Relaxed structures from a DFT study of these cases:
- the reaction Zn* + NMe3(g) → Zn(NMe3)* at a top Zn atom (originally bonded to 4 Cl) on δ-ZnCl2(100)
- the reaction Zn(NMe3)* + 2 Cl* → Zn vacancy + ZnCl2(NMe3)(g) at a top Zn atom (originally bonded to 4 Cl) on δ-ZnCl2(100)
- the reaction Zn* + 2 Cl* → Zn vacancy + ZnCl2(g) at a top Zn atom (originally bonded to 4 Cl) on δ-ZnCl2(100)
- the reaction Zn* + 2 Cl* + NMe3(g) → Zn vacancy + ZnCl2(NMe3)(g) at a top Zn atom (originally bonded to 4 Cl) on δ-ZnCl2(100)
- the vacancy left by removing a top Zn atom (originally bonded to 4 Cl) and 2 Cl on δ-ZnCl2(100)
- the etch reaction ZnCl2(s) + NMe3(g) → ZnCl2(NMe3)(g) of bulk ZnCl2 (Pna21)
- a top Zn atom (originally bonded to 4 Cl) carrying 1 NMe3 on δ-ZnCl2(100)

They can include metastable forms and reference structures, such as a clean host or a free molecule. Learned potentials proposed many of the starting structures, and made any amorphous part.

A slab (C3Cl48H9NZn24), relaxed in r2SCAN+rVV10 with the first 25 atoms held:
85
Lattice="14.2558 0 0 6.3256 12.7756 0 0 0 30" pbc="T T F"
Cl 6.195 4.799 6
Cl 2.006 2.344 6.452
Cl 12.91 4.214 7.251
Cl 17.442 6.959 7.283
Cl 15.6 10.086 7.442
Zn 5.166 5.854 7.519
Cl 10.482 6.869 7.508
Cl 8.412 10.094 7.647
Cl 7.174 0.684 7.755
Zn 14.795 3.113 7.762
Cl 14.066 0.387 8.644
Zn 17.054 8.763 8.643
Zn 15.07 12.024 8.582
Zn 12.102 5.801 8.713
Zn 9.831 8.683 8.748
Cl 10.554 0.621 8.873
Cl 4.771 3.65 9.021
Cl 8.427 3.988 9.052
Cl 6.236 7.026 9.148
Cl 18.858 10.069 9.106
Zn 7.963 11.846 9.054
Zn 6.776 2.445 9.185
Cl 13.71 7.322 9.242
Cl 11.514 10.148 9.256
Cl 3.399 0.429 9.473
Zn 18.572 12.204 9.762
Cl 15.348 3.522 9.91
Zn 3.104 2.534 10.229
Zn 7.911 5.894 10.183
Zn 13.25 9.261 10.388
Cl 11.505 4.515 10.505
Cl 16.603 7.688 10.629
Cl 14.701 11.053 10.59
Cl 9.361 7.572 10.694
Cl 7.607 10.689 10.984
Cl 6.272 1.265 11.06
Cl 18.711 12.606 12.004
Cl 7.097 5.143 12.183
Cl 9.379 2.226 12.34
Cl 5.477 8.441 12.27
Cl 3.533 3.029 12.424
Cl 14.55 5.604 12.368
Zn 12.387 4.982 12.538
Zn 17.51 8.188 12.635
Cl 13.41 8.942 12.633
Zn 8.693 11.324 12.89
Cl 10.878 11.714 12.886
Zn 7.285 1.62 13.036
Cl 1.133 0.373 13.521
Cl 16.487 10.008 13.519
Cl 10.987 6.435 13.591
Cl 12.624 3.115 13.82
Zn 18.109 11.524 13.928
Cl 8.556 9.408 14.146
Cl 13.882 12.39 14.058
Zn 2.666 1.895 14.199
Cl 17.48 6.534 14.205
Zn 10.535 2.38 14.269
Zn 6.447 8.648 14.288
Zn 7.575 4.851 14.394
Zn 15.441 5.542 14.448
Zn 12.456 7.952 14.418
Cl 6.266 2.959 14.568
Zn 11.906 11.887 15.19
Cl 10.892 0.384 15.316
Cl 5.329 10.411 15.286
Cl 15.877 3.548 15.452
Cl 9.42 4 15.479
Cl 6.733 6.68 15.477
Cl 3.908 0.73 15.727
Cl 14.021 6.85 15.7
Cl 11.542 9.577 15.687
H 7.7 1.003 16.511
H 14.729 11.486 16.48
N 12.837 12.153 17.132
H 6.131 1.452 17.208
H 13.691 10.223 17.177
C 6.975 0.771 17.29
C 14.008 11.259 17.263
H 11.54 10.817 18.119
H 11.024 12.517 18.141
H 14.482 11.414 18.239
C 11.878 11.847 18.212
H 7.451 0.894 18.27
H 12.36 11.98 19.187

A molecule (C3Cl2H9NZn), relaxed in r2SCAN+rVV10:
16
C3Cl2H9NZn
Zn -1.572 -0.251 1.276
Cl -1.326 -2.188 2.123
Cl -2.835 1.452 1.303
N 0.029 0.03 -0.04
C -0.02 -1.046 -1.046
C -0.03 1.344 -0.701
C 1.273 -0.086 0.743
H -0.94 -0.959 -1.625
H -0.006 -2.01 -0.54
H 0.836 -0.972 -1.726
H -0.96 1.427 -1.261
H 0.822 1.466 -1.379
H -0.016 2.131 0.051
H 1.309 0.709 1.487
H 2.147 0.001 0.087
H 1.289 -1.05 1.248
